Relaxed point defects in LaSbS3 (Pna21)

Each is one defect in a periodic cell, named by the atoms that it adds and removes. Nearby atoms may have rearranged, and its site needn't be the most stable one. Unless it was free, the lattice is the bulk crystal's, which may come from another functional.

S in place of one La atom (La11S37Sb12, charge -1), relaxed in r2SCAN:
60
Lattice="0 -10.7917 0 -11.658 0 0 0 0 -12.2373" pbc="T T T"
La -3.619 -5.571 -12.183
S -6.243 -4.064 -12.183
S -4.319 -0.599 -12.216
S -10.166 -4.768 -12.145
S -0.378 -1.345 -12.147
S -8.841 -0.517 -11.015
Sb -11.43 -3.23 -10.664
Sb -5.375 -2.196 -10.625
S -3.233 -3.345 -10.278
La -8.003 -5.347 -10.21
La -2.176 -0.039 -10.182
S -11.327 -9.263 -10.089
S -5.4 -6.817 -10.053
S -1.517 -5.949 -10.112
S -7.248 -10.497 -9.992
S -9.105 -2.279 -9.873
Sb -0.464 -7.557 -8.5
La -9.561 -10.595 -8.198
S -6.247 -3.968 -8.16
S -2.607 -8.725 -8.131
Sb -6.155 -8.371 -8.091
S -8.405 -7.427 -8.148
La -3.599 -5.41 -8.148
S -10.11 -4.698 -8.146
S -0.468 -1.335 -8.123
S -4.333 -0.576 -8.105
Sb -11.264 -3.195 -6.497
Sb -5.444 -2.154 -6.544
S -5.422 -6.781 -6.285
S -9.165 -1.982 -6.155
La -8.036 -5.244 -6.136
S -3.323 -3.327 -6.123
La -2.212 -0.081 -6.101
S -11.262 -9.421 -6.015
S -1.582 -5.947 -5.971
S -7.373 -10.162 -5.938
Sb -0.421 -7.591 -4.366
Sb -6.336 -8.755 -4.17
S -2.591 -8.742 -4.097
S -8.355 -7.331 -4.09
La -3.642 -5.587 -4.052
S -10.208 -4.832 -4.115
S -6.221 -4.089 -4.084
La -9.542 -10.77 -3.957
S -0.468 -1.405 -4.038
S -4.304 -0.602 -3.983
Sb -11.199 -3.215 -2.457
Sb -5.382 -2.232 -2.454
S -7.228 -10.103 -2.229
S -9.022 -2.201 -2.166
S -11.327 -9.374 -2.121
La -8.049 -5.212 -2.055
S -3.288 -3.441 -2.079
S -1.504 -6.013 -1.95
La -2.168 -0.098 -2.003
S -5.417 -6.808 -1.916
Sb -6.368 -8.6 -0.382
Sb -0.332 -7.663 -0.416
S -8.42 -7.346 -0.062
S -2.526 -8.743 -0.026

S in place of one La atom (La11S37Sb12, charge -3), relaxed in r2SCAN:
60
Lattice="0 -10.7917 0 -11.658 0 0 0 0 -12.2373" pbc="T T T"
La -3.653 -5.451 -12.161
S -6.304 -3.96 -12.156
S -0.429 -1.404 -12.174
S -4.377 -0.535 -12.193
S -8.798 -1.068 -11.151
Sb -11.629 -3.376 -10.764
Sb -5.556 -2.058 -10.616
La -8.054 -5.342 -10.186
S -3.368 -3.239 -10.224
La -2.192 -0.132 -10.186
S -11.3 -9.346 -10.143
S -5.384 -6.691 -10.126
S -1.609 -6.045 -10.088
S -7.001 -9.954 -9.954
S -9.322 -2.56 -9.899
La -9.368 -10.775 -8.544
Sb -0.445 -7.65 -8.522
Sb -6.075 -8.459 -8.331
S -2.573 -8.817 -8.153
S -6.285 -3.882 -8.156
S -0.454 -1.386 -8.164
S -8.273 -7.335 -8.089
La -3.668 -5.377 -8.087
S -10.166 -4.869 -8.028
S -4.321 -0.534 -8.024
Sb -11.247 -3.224 -6.531
Sb -5.434 -2.105 -6.489
S -9.136 -2.002 -6.231
S -11.231 -9.425 -6.097
La -7.964 -5.19 -6.102
S -3.282 -3.254 -6.109
La -2.169 -0.129 -6.109
S -5.345 -6.515 -6.03
S -1.583 -5.956 -6.024
S -7.367 -10.165 -5.943
Sb -0.408 -7.635 -4.468
Sb -6.292 -8.672 -4.268
S -2.56 -8.776 -4.14
S -8.333 -7.297 -4.101
S -10.207 -4.85 -4.098
S -0.443 -1.384 -4.055
La -9.503 -10.75 -4.036
La -3.632 -5.474 -4.036
S -6.214 -3.939 -4
S -4.312 -0.556 -3.978
Sb -11.183 -3.219 -2.478
Sb -5.433 -2.111 -2.391
S -9.018 -2.184 -2.255
S -7.227 -10.032 -2.247
S -11.325 -9.369 -2.162
La -8.038 -5.169 -2.059
S -3.303 -3.305 -2.02
La -2.165 -0.13 -2.02
S -5.405 -6.705 -1.923
S -1.554 -5.989 -1.899
Sb -6.353 -8.575 -0.367
Sb -0.359 -7.675 -0.444
S -8.4 -7.292 -0.081
S -2.517 -8.817 -0.042
S -10.224 -4.813 -0.004

S in place of one La atom (La11S37Sb12, charge -5), loosely relaxed in r2SCAN:
60
Lattice="0 -10.7917 0 -11.658 0 0 0 0 -12.2373" pbc="T T T"
La -3.724 -5.677 -12.195
S -6.236 -4.034 -12.167
S -0.47 -1.333 -12.16
S -4.359 -0.53 -12.183
Sb -7.188 -9.302 -12.148
S -9.113 -10.595 -11.811
Sb -11.301 -3.209 -10.713
Sb -5.44 -2.173 -10.637
S -3.315 -3.333 -10.273
La -8.028 -5.303 -10.158
La -2.202 -0.065 -10.181
S -11.433 -9.206 -10.107
S -1.598 -5.974 -10.053
S -9.058 -2.52 -10.065
S -5.375 -6.76 -10.016
S -6.828 -10.224 -9.595
La -9.444 -10.743 -8.829
Sb -0.54 -7.564 -8.43
S -0.414 -1.396 -8.24
S -2.647 -8.784 -8.094
S -8.274 -7.383 -8.089
La -3.686 -5.379 -8.088
S -6.272 -3.872 -8.133
Sb -6.08 -8.528 -8.021
S -4.205 -0.59 -8.022
S -10.159 -4.991 -7.918
Sb -11.209 -3.265 -6.528
Sb -5.43 -2.085 -6.491
S -9.112 -2.015 -6.311
S -11.202 -9.42 -6.112
La -7.951 -5.224 -6.076
S -3.282 -3.228 -6.08
La -2.1 -0.157 -6.095
S -7.264 -10.087 -5.991
S -5.344 -6.499 -6.023
S -1.625 -5.944 -6.001
Sb -0.428 -7.66 -4.44
S -2.576 -8.815 -4.158
Sb -6.261 -8.667 -4.103
S -8.328 -7.315 -4.075
S -10.21 -4.881 -4.106
S -6.223 -3.858 -4.052
La -9.479 -0.002 -4.136
La -3.687 -5.439 -3.994
S -0.434 -1.4 -4.047
S -4.284 -0.557 -3.948
S -7.29 -10.2 -2.445
Sb -11.163 -3.292 -2.418
Sb -5.412 -2.105 -2.369
S -11.317 -9.34 -2.259
S -9.021 -2.226 -2.275
La -7.936 -5.225 -2.061
S -5.348 -6.691 -2.02
S -1.524 -6.026 -1.957
S -3.285 -3.31 -1.992
La -2.139 -0.131 -2.017
Sb -0.291 -7.681 -0.489
S -2.491 -8.776 -0.069
S -10.251 -4.769 -0.114
S -8.489 -7.168 -0.017

S in place of one La atom (La11S37Sb12, charge -2, atomic moments summing to 0.6 μB), relaxed in r2SCAN:
60
Lattice="0 -10.7917 0 -11.658 0 0 0 0 -12.2373" pbc="T T T"
La -3.642 -5.527 -12.182
S -10.189 -4.774 -12.164
S -6.268 -4.009 -12.183
S -0.459 -1.419 -12.152
S -4.339 -0.56 -12.201
S -8.937 -0.714 -11.174
Sb -11.495 -3.295 -10.664
Sb -5.442 -2.136 -10.625
La -8.008 -5.334 -10.209
S -3.314 -3.313 -10.239
La -2.186 -0.052 -10.186
S -11.329 -9.275 -10.123
S -5.407 -6.801 -10.116
S -1.566 -5.952 -10.107
S -7.103 -10.204 -9.865
S -9.132 -2.316 -9.939
Sb -0.46 -7.572 -8.52
La -9.496 -10.631 -8.335
Sb -6.18 -8.526 -8.283
S -6.258 -3.934 -8.166
S -0.455 -1.345 -8.155
S -2.596 -8.735 -8.141
S -8.351 -7.38 -8.134
La -3.666 -5.443 -8.108
S -10.11 -4.756 -8.113
S -4.288 -0.56 -8.059
Sb -11.237 -3.196 -6.532
Sb -5.421 -2.138 -6.524
S -9.138 -1.981 -6.194
S -11.239 -9.415 -6.065
S -5.382 -6.633 -6.117
La -7.976 -5.228 -6.124
S -3.296 -3.307 -6.129
La -2.178 -0.093 -6.102
S -7.365 -10.158 -5.969
S -1.57 -5.942 -5.992
Sb -0.421 -7.602 -4.421
Sb -6.299 -8.69 -4.263
S -2.575 -8.759 -4.117
S -8.341 -7.312 -4.106
La -3.656 -5.533 -4.065
S -10.201 -4.837 -4.12
S -0.452 -1.391 -4.052
La -9.515 -10.752 -4.004
S -6.226 -3.994 -4.038
S -4.297 -0.583 -3.991
Sb -11.198 -3.218 -2.487
Sb -5.406 -2.164 -2.427
S -7.224 -10.069 -2.274
S -9.031 -2.19 -2.207
S -11.329 -9.388 -2.133
La -8.045 -5.185 -2.068
S -3.3 -3.376 -2.054
La -2.168 -0.119 -2.011
S -5.42 -6.767 -1.931
S -1.533 -6.005 -1.949
Sb -6.379 -8.598 -0.404
Sb -0.342 -7.662 -0.447
S -8.416 -7.312 -0.086
S -2.523 -8.763 -0.048

S in place of one La atom (La11S37Sb12, charge -4, atomic moments summing to 0.7 μB), relaxed in r2SCAN:
60
Lattice="0 -10.7917 0 -11.658 0 0 0 0 -12.2373" pbc="T T T"
S -8.549 -7.291 -12.228
La -3.742 -5.696 -12.192
S -6.249 -4.047 -12.181
S -0.481 -1.346 -12.177
S -4.356 -0.548 -12.174
Sb -7.113 -9.311 -12.128
S -9.049 -10.769 -11.805
Sb -11.25 -3.145 -10.696
Sb -5.418 -2.193 -10.622
S -3.309 -3.365 -10.273
La -8 -5.317 -10.184
La -2.187 -0.05 -10.183
S -11.38 -9.225 -10.115
S -1.582 -5.95 -10.071
S -9.013 -2.259 -10.131
S -5.404 -6.801 -10.035
S -6.922 -10.262 -9.569
La -9.482 -10.634 -8.512
Sb -0.506 -7.541 -8.478
S -0.419 -1.374 -8.223
S -2.605 -8.765 -8.107
S -8.303 -7.394 -8.092
La -3.693 -5.425 -8.104
S -10.114 -4.867 -8.051
S -6.271 -3.891 -8.147
Sb -6.114 -8.558 -8.016
S -4.208 -0.59 -8.042
Sb -11.202 -3.238 -6.549
Sb -5.415 -2.103 -6.505
S -9.121 -1.976 -6.288
S -11.219 -9.418 -6.101
La -7.962 -5.228 -6.108
S -3.28 -3.259 -6.117
La -2.111 -0.148 -6.108
S -7.299 -10.096 -5.994
S -5.372 -6.519 -6.04
S -1.597 -5.945 -5.994
Sb -0.434 -7.606 -4.43
S -2.55 -8.819 -4.157
S -10.201 -4.856 -4.162
La -9.503 -10.774 -4.1
Sb -6.256 -8.66 -4.083
S -8.325 -7.312 -4.078
S -6.256 -3.889 -4.054
S -0.447 -1.415 -4.051
La -3.697 -5.444 -4.018
S -4.29 -0.569 -3.972
Sb -11.158 -3.275 -2.464
S -7.29 -10.171 -2.413
Sb -5.413 -2.128 -2.397
S -9.01 -2.234 -2.298
S -11.313 -9.367 -2.174
La -7.956 -5.26 -2.052
S -5.381 -6.723 -2.034
S -1.529 -6.029 -1.976
S -3.303 -3.334 -1.998
La -2.156 -0.13 -2.02
Sb -0.322 -7.661 -0.461
S -2.513 -8.771 -0.06
S -10.173 -4.749 -0.037

S in place of one Sb atom (La12S37Sb11, charge +1), loosely relaxed in r2SCAN:
60
Lattice="0 -10.7917 0 -11.658 0 0 0 0 -12.2373" pbc="T T T"
La -9.391 -10.569 -12.206
S -2.538 -8.833 -12.228
La -3.635 -5.466 -12.168
S -6.263 -4.037 -12.146
S -4.31 -0.592 -12.137
S -10.243 -4.652 -11.962
S -0.175 -1.553 -12.044
S -10.913 -3.037 -10.867
Sb -5.404 -2.195 -10.566
S -9.151 -2.056 -10.315
S -11.267 -9.429 -10.177
S -3.262 -3.334 -10.197
S -5.411 -6.814 -10.111
S -1.505 -5.974 -10.109
La -7.983 -5.332 -10.085
La -2.186 -0.182 -10.133
S -7.409 -10.28 -10.036
Sb -0.431 -7.578 -8.558
Sb -6.251 -8.659 -8.472
S -2.535 -8.802 -8.185
La -9.54 -10.629 -8.085
S -8.381 -7.474 -8.141
La -3.639 -5.513 -8.12
S -6.25 -4.026 -8.106
S -0.415 -1.378 -8.117
S -4.335 -0.599 -8.068
S -10.087 -4.837 -8.034
Sb -11.244 -3.228 -6.579
Sb -5.419 -2.196 -6.492
S -9.134 -2.013 -6.157
S -5.403 -6.794 -6.076
La -8.013 -5.3 -6.061
S -3.279 -3.364 -6.135
La -2.191 -0.13 -6.106
S -7.345 -10.192 -6.007
S -11.253 -9.423 -6.027
S -1.513 -6.012 -5.999
Sb -6.251 -8.6 -4.439
Sb -0.425 -7.596 -4.424
S -2.557 -8.791 -4.079
S -8.374 -7.407 -4.061
La -9.476 -10.694 -4.037
La -3.629 -5.501 -4.045
S -10.139 -4.83 -3.959
S -6.23 -4.026 -4.022
S -0.427 -1.372 -4.013
S -4.359 -0.598 -4.006
Sb -11.252 -3.2 -2.497
Sb -5.429 -2.186 -2.414
S -9.108 -2.044 -2.053
S -7.327 -10.141 -1.955
S -5.412 -6.752 -1.952
La -7.988 -5.229 -2.011
S -3.282 -3.336 -2.046
La -2.272 -0.124 -2.048
S -11.296 -9.521 -1.904
S -1.548 -6.013 -1.926
Sb -6.269 -8.524 -0.37
Sb -0.452 -7.615 -0.35
S -8.457 -7.351 -0.017

La in place of one S atom (La13S35Sb12, charge +1), loosely relaxed in r2SCAN:
60
Lattice="0 -10.7917 0 -11.658 0 0 0 0 -12.2373" pbc="T T T"
S -4.404 -0.656 -12.2
S -8.455 -7.439 -12.097
S -0.509 -1.498 -12.116
La -11.632 -7.435 -11.963
La -3.661 -5.715 -12.04
S -10.282 -4.853 -12.012
S -6.302 -4.118 -12.008
La -9.475 -0.1 -12.042
S -2.604 -8.715 -11.935
Sb -5.496 -2.215 -10.545
Sb -11.448 -3.267 -10.191
S -3.34 -3.326 -10.171
La -2.266 -0.203 -10.188
S -11.27 -9.632 -10.077
S -9.193 -2.261 -10.057
La -8.148 -5.336 -10.023
S -7.425 -10.225 -9.946
S -5.487 -6.795 -9.904
S -1.634 -6.05 -9.864
Sb -11.206 -7.115 -8.75
Sb -6.336 -8.645 -8.343
S -0.566 -1.569 -8.229
La -3.743 -5.271 -7.998
S -6.341 -3.859 -8.022
La -9.588 -0.15 -8.035
S -8.444 -7.393 -7.92
S -10.352 -4.788 -7.87
S -4.221 -0.371 -7.939
Sb -5.591 -1.957 -6.446
S -5.444 -6.804 -6.004
Sb -11.373 -3.364 -6.043
S -9.138 -2.248 -5.967
S -7.464 -10.197 -5.878
S -11.221 -10.139 -5.923
S -1.766 -5.532 -5.908
La -7.984 -5.211 -5.933
S -3.538 -3.222 -5.941
La -2.145 -0.632 -5.855
Sb -0.466 -7.685 -5.565
S -2.461 -8.782 -4.56
Sb -6.3 -8.653 -4.352
S -8.387 -7.343 -3.972
S -10.345 -4.686 -4.001
La -3.773 -5.518 -3.903
S -6.356 -3.984 -3.893
S -4.318 -0.521 -3.754
La -9.541 -0.156 -3.846
S -0.565 -1.476 -3.563
Sb -11.048 -6.938 -2.938
Sb -5.346 -2.163 -2.177
La -2.221 -10.421 -1.943
S -1.584 -6.174 -1.927
S -3.337 -3.541 -1.87
S -7.392 -10.247 -1.827
S -11.128 -9.506 -1.765
S -5.482 -6.867 -1.816
La -8.079 -5.247 -1.846
Sb -11.545 -3.195 -1.846
S -9.238 -2.254 -1.812
Sb -6.322 -8.702 -0.209

La in place of one S atom (La13S35Sb12, charge +3), loosely relaxed in r2SCAN:
60
Lattice="0 -10.7917 0 -11.658 0 0 0 0 -12.2373" pbc="T T T"
S -6.155 -4.02 -12.199
S -9.776 -4.423 -11.742
Sb -0.603 -3.862 -11.162
Sb -5.441 -2.15 -10.621
S -11.207 -9.266 -10.503
La -2.107 -0.054 -10.269
S -5.144 -6.996 -10.242
La -7.669 -5.726 -10.235
S -3.215 -3.209 -10.206
S -8.16 -0.507 -10.065
S -1.424 -6.088 -10.032
La -9.858 -2.671 -9.382
S -6.446 -3.91 -8.352
S -0.326 -1.131 -8.284
La -3.688 -5.312 -8.237
La -9.695 -9.949 -8.056
S -2.531 -8.796 -8.149
S -8.197 -7.491 -8.093
Sb -0.528 -7.402 -8.025
S -4.33 -0.538 -8.041
Sb -5.944 -8.576 -7.914
S -10.193 -4.986 -7.841
S -9.188 -1.954 -6.445
Sb -5.374 -2.034 -6.386
S -5.322 -6.778 -6.282
S -1.489 -5.95 -6.242
S -3.306 -3.341 -6.16
La -2.105 -0.124 -6.157
La -7.921 -5.212 -6.106
Sb -11.223 -3.413 -6.114
S -7.237 -10.099 -6.024
S -11.251 -9.406 -5.813
S -10.16 -4.652 -4.174
S -4.379 -0.615 -4.159
La -9.43 -0.048 -4.166
Sb -6.331 -8.667 -4.112
S -2.561 -8.706 -4.135
S -8.362 -7.298 -4.062
La -3.594 -5.539 -4.104
Sb -0.4 -7.536 -3.998
S -6.216 -4.097 -3.994
S -0.402 -1.4 -3.958
Sb -5.361 -2.183 -2.408
S -7.207 -10.155 -2.234
S -1.472 -5.956 -2.197
S -3.22 -3.328 -2.156
Sb -11.326 -3.03 -2.205
S -11.26 -9.255 -2.107
S -9.059 -2.044 -2.059
La -2.225 -0.007 -2.08
La -8.048 -5.188 -2.005
S -5.401 -6.716 -1.91
Sb -6.047 -8.537 -0.351
La -9.452 -10.527 -0.178
S -0.343 -1.297 -0.16
S -2.518 -8.661 -0.058
S -8.324 -7.605 -0.101
Sb -0.325 -7.607 -0.116
La -3.483 -5.406 -0.028
S -4.334 -0.568 -0.049

La in place of one S atom (La13S35Sb12, charge +5), loosely relaxed in r2SCAN:
60
Lattice="0 -10.7917 0 -11.658 0 0 0 0 -12.2373" pbc="T T T"
S -0.556 -1.54 -12.169
Sb -5.273 -2.352 -10.85
S -11.314 -9.374 -10.56
S -9.121 -2.562 -10.513
S -3.239 -3.511 -10.369
La -2.303 -10.732 -10.277
S -5.386 -6.85 -10.296
La -7.883 -5.367 -10.224
Sb -11.565 -3.024 -10.174
S -7.582 -10.197 -10.109
S -1.436 -5.97 -10.013
Sb -6.284 -8.708 -8.424
S -0.431 -1.3 -8.422
S -8.385 -7.392 -8.276
La -7.242 -1.607 -8.319
S -2.599 -8.742 -8.166
Sb -0.546 -7.38 -8.239
La -3.719 -5.615 -8.24
La -9.936 -9.891 -8.15
S -10.219 -4.879 -8.074
S -6.291 -4.215 -8.146
S -4.427 -0.7 -8.11
S -7.46 -10.14 -6.39
Sb -11.248 -3.432 -6.354
S -9.249 -1.965 -6.296
S -1.417 -6.097 -6.195
La -8.046 -5.413 -6.196
S -3.138 -3.459 -6.156
La -2.245 -0.104 -6.189
S -5.437 -6.907 -6.096
Sb -5.187 -2.259 -5.977
S -11.358 -9.544 -5.842
Sb -6.257 -8.584 -4.395
S -10.309 -4.793 -4.314
Sb -0.487 -7.622 -4.167
S -8.462 -7.519 -4.196
S -4.438 -0.684 -4.193
S -2.635 -8.823 -4.115
La -3.606 -5.575 -4.132
S -6.191 -4.049 -4.137
La -9.451 -0.031 -4.1
S -0.44 -1.456 -4.004
Sb -11.403 -3.295 -2.491
La -8.027 -5.331 -2.278
Sb -5.458 -2.294 -2.289
S -5.525 -6.942 -2.194
S -1.523 -6.055 -2.218
S -3.296 -3.395 -2.124
S -9.146 -2.35 -2.106
La -2.222 -0.152 -2.06
S -11.279 -9.512 -2.002
S -7.495 -10.267 -1.943
Sb -6.531 -8.565 -0.411
Sb -0.285 -7.781 -0.263
S -8.605 -7.161 -0.162
S -6.188 -4.109 -0.207
S -2.57 -8.695 -0.137
La -3.578 -5.702 -0.104
S -4.451 -0.576 -0.081
La -9.573 -0.25 -0.012

La in place of one S atom (La13S35Sb12, charge -1), loosely relaxed in r2SCAN:
60
Lattice="0 -10.7917 0 -11.658 0 0 0 0 -12.2373" pbc="T T T"
S -4.265 -0.581 -12.133
S -6.357 -4.009 -11.936
S -9.895 -4.774 -11.844
Sb -11.396 -3.056 -10.673
Sb -5.143 -2.144 -10.439
La -2.142 -10.667 -10.158
S -5.158 -6.895 -10.192
S -3.156 -3.414 -10.177
S -11.156 -9.162 -10.114
La -7.924 -6.499 -10.076
S -1.48 -6.01 -10.112
S -8.13 -0.448 -10.139
La -8.291 -3.095 -9.998
Sb -6.349 -9.305 -9.841
Sb -0.411 -7.399 -8.359
S -10.142 -4.551 -8.231
S -0.317 -1.107 -8.162
S -2.517 -8.684 -8.077
La -3.672 -5.651 -8.111
S -6.316 -4.086 -8.096
S -4.222 -0.637 -8.085
La -9.366 -10.094 -7.888
S -8.759 -7.4 -7.637
Sb -11.261 -2.998 -6.649
Sb -5.39 -2.167 -6.444
S -9.107 -1.885 -6.253
S -3.288 -3.364 -6.182
S -1.481 -5.932 -6.083
La -2.197 -0.053 -6.077
S -5.446 -6.731 -6.025
La -8.094 -5.251 -6.042
S -11.307 -9.376 -5.863
S -7.304 -10.172 -5.805
Sb -6.24 -8.465 -4.358
Sb -0.439 -7.509 -4.325
S -2.601 -8.676 -4.095
La -3.676 -5.395 -4.061
S -6.291 -3.816 -4.135
La -9.446 -10.72 -3.986
S -8.375 -7.32 -3.981
S -0.433 -1.356 -4.014
S -4.362 -0.555 -4.035
S -10.161 -4.731 -3.947
Sb -11.362 -3.206 -2.434
Sb -5.4 -2.146 -2.429
S -11.324 -9.265 -2.123
S -5.368 -6.366 -2.087
S -3.237 -3.244 -2.065
La -2.212 -0.024 -2.039
S -7.401 -10.457 -1.873
S -1.517 -5.913 -1.913
La -7.979 -5.13 -1.944
S -9.243 -2.056 -1.929
Sb -6.184 -8.838 -0.436
S -8.387 -7.58 -0.394
Sb -0.435 -7.421 -0.263
La -9.696 -10.478 -0.078
S -2.529 -8.673 -0.025
La -3.712 -5.474 -0.005
S -0.503 -1.174 -0.005

La in place of one S atom (La13S35Sb12, charge -3), loosely relaxed in r2SCAN:
60
Lattice="0 -10.7917 0 -11.658 0 0 0 0 -12.2373" pbc="T T T"
S -0.445 -1.406 -12.171
La -3.758 -5.136 -12.142
S -6.404 -3.983 -12.018
S -9.683 -4.394 -11.611
S -5.246 -6.882 -10.451
S -11.184 -9.157 -10.265
S -1.546 -5.947 -10.307
La -2.132 -0.08 -10.283
S -7.941 -0.04 -10.274
La -7.984 -6.072 -10.174
Sb -11.177 -2.889 -10.188
S -3.251 -3.167 -10.027
Sb -4.959 -1.394 -9.948
La -7.933 -2.751 -9.828
Sb -5.66 -8.598 -8.693
Sb -0.437 -7.386 -8.67
S -2.536 -8.631 -8.283
S -9.881 -4.677 -8.219
S -6.332 -4.356 -8.151
S -0.463 -1.001 -8.176
La -9.586 -10.292 -8.08
La -3.849 -5.786 -8.107
S -8.038 -7.778 -8.025
S -4.405 -0.561 -7.619
S -9.156 -1.864 -6.437
Sb -11.264 -3.149 -6.333
La -2.094 -10.662 -6.139
La -7.948 -5.441 -6.086
S -3.395 -3.55 -6.1
S -11.2 -9.129 -6.029
S -1.557 -5.951 -6.042
Sb -5.409 -2.202 -5.958
S -7.375 -10.267 -5.884
S -5.386 -6.847 -5.823
S -10.26 -4.625 -4.471
Sb -0.453 -7.437 -4.4
S -0.447 -1.375 -4.43
Sb -6.338 -8.653 -4.326
La -9.541 -10.754 -4.121
S -4.419 -0.702 -4.131
S -2.55 -8.712 -4.049
S -8.452 -7.429 -3.999
La -3.731 -5.509 -4
S -6.362 -4.094 -4.004
Sb -11.059 -3.842 -2.23
S -11.273 -9.39 -2.14
S -3.332 -3.284 -2.082
S -9.202 -2.101 -2.13
Sb -5.444 -1.98 -2.103
La -2.025 -0.339 -2.145
S -7.383 -10.307 -2.036
S -5.436 -6.774 -1.884
S -1.661 -5.929 -1.891
La -8.067 -5.091 -1.898
Sb -6.244 -8.701 -0.467
S -4.336 -0.475 -0.497
Sb -0.481 -7.521 -0.399
La -9.683 -10.716 -0.162
S -2.456 -8.894 -0.169
S -8.505 -7.665 -0.206

La in place of one S atom (La13S35Sb12, charge +2, atomic moments summing to 0.5 μB), loosely relaxed in r2SCAN:
60
Lattice="0 -10.7917 0 -11.658 0 0 0 0 -12.2373" pbc="T T T"
S -4.396 -0.65 -12.199
S -8.46 -7.43 -12.099
S -0.506 -1.492 -12.119
La -0.002 -7.46 -11.971
La -3.67 -5.711 -12.047
S -10.292 -4.888 -11.974
S -6.279 -4.101 -12.026
La -9.47 -0.111 -12.048
S -2.599 -8.718 -11.939
Sb -5.47 -2.209 -10.541
Sb -11.448 -3.263 -10.194
S -3.318 -3.341 -10.17
La -2.268 -0.205 -10.183
S -11.272 -9.614 -10.052
S -9.193 -2.268 -10.06
S -7.414 -10.235 -9.963
La -8.081 -5.294 -10.043
S -5.464 -6.788 -9.914
S -1.611 -6.104 -9.797
Sb -11.267 -7.136 -8.599
Sb -6.333 -8.647 -8.359
S -0.546 -1.571 -8.208
S -8.437 -7.37 -7.968
La -3.766 -5.26 -7.985
S -6.346 -3.845 -8.018
La -9.556 -0.153 -8.04
S -10.343 -4.791 -7.878
S -4.224 -0.377 -7.941
Sb -5.591 -1.953 -6.426
Sb -11.386 -3.352 -6.06
S -5.446 -6.809 -6.01
S -9.153 -2.244 -5.976
S -7.461 -10.192 -5.898
S -11.229 -10.092 -5.941
S -1.759 -5.53 -5.89
La -7.978 -5.222 -5.931
S -3.532 -3.224 -5.934
La -2.156 -0.63 -5.863
Sb -0.529 -7.701 -5.532
S -2.501 -8.791 -4.565
Sb -6.297 -8.657 -4.357
S -8.385 -7.35 -3.977
S -10.345 -4.685 -4.014
La -3.796 -5.501 -3.902
S -6.364 -3.97 -3.896
La -9.532 -0.16 -3.856
S -4.321 -0.518 -3.764
S -0.555 -1.483 -3.585
Sb -11.04 -6.929 -2.959
Sb -5.339 -2.153 -2.172
S -1.579 -6.197 -1.951
La -2.23 -10.446 -1.942
La -8.064 -5.243 -1.852
S -3.329 -3.535 -1.868
Sb -11.552 -3.186 -1.855
S -7.398 -10.248 -1.833
S -11.138 -9.509 -1.779
S -5.483 -6.861 -1.821
S -9.239 -2.263 -1.812
Sb -6.331 -8.701 -0.212

La in place of one S atom (La13S35Sb12, charge +4, atomic moments summing to 0.5 μB), relaxed in r2SCAN:
60
Lattice="0 -10.7917 0 -11.658 0 0 0 0 -12.2373" pbc="T T T"
Sb -0.353 -7.603 -12.235
S -6.178 -4.043 -12.224
S -9.694 -4.258 -11.679
Sb -0.45 -3.711 -11.157
Sb -5.42 -2.153 -10.663
S -11.224 -9.298 -10.454
La -7.655 -5.816 -10.262
S -3.22 -3.248 -10.288
La -2.119 -0.071 -10.251
S -5.122 -6.99 -10.2
S -1.373 -6.049 -10.072
S -8.057 -0.326 -10.055
La -9.418 -2.634 -9.211
S -6.601 -3.868 -8.389
S -0.235 -1.288 -8.313
La -3.681 -5.314 -8.249
S -2.524 -8.81 -8.147
S -8.222 -7.49 -8.076
S -4.331 -0.555 -8.052
La -9.718 -9.933 -8.043
Sb -0.534 -7.409 -7.999
Sb -5.97 -8.596 -7.909
S -10.216 -4.951 -7.845
Sb -5.391 -2.013 -6.368
S -9.173 -1.918 -6.356
S -5.332 -6.777 -6.293
S -1.517 -5.925 -6.285
Sb -11.265 -3.333 -6.228
S -3.332 -3.341 -6.173
La -2.128 -0.126 -6.161
La -7.938 -5.242 -6.104
S -7.235 -10.108 -6.031
S -11.306 -9.366 -5.83
S -10.198 -4.652 -4.169
S -4.391 -0.626 -4.178
La -9.457 -10.737 -4.139
Sb -6.311 -8.667 -4.137
S -2.589 -8.696 -4.102
S -8.385 -7.353 -4.074
La -3.588 -5.538 -4.11
S -6.217 -4.125 -4.006
S -0.41 -1.368 -3.997
Sb -0.417 -7.56 -3.904
Sb -11.259 -3.075 -2.386
Sb -5.373 -2.215 -2.423
S -7.188 -10.169 -2.226
S -11.274 -9.286 -2.095
S -1.497 -5.964 -2.097
S -3.236 -3.355 -2.149
S -9.052 -2.015 -2.118
La -2.235 -0.023 -2.069
La -8.038 -5.23 -2.027
S -5.422 -6.768 -1.94
Sb -6.118 -8.608 -0.407
La -9.492 -10.56 -0.156
S -8.387 -7.618 -0.15
S -0.381 -1.294 -0.112
S -4.347 -0.56 -0.063
S -2.526 -8.685 -0.014
La -3.572 -5.481 -0.037
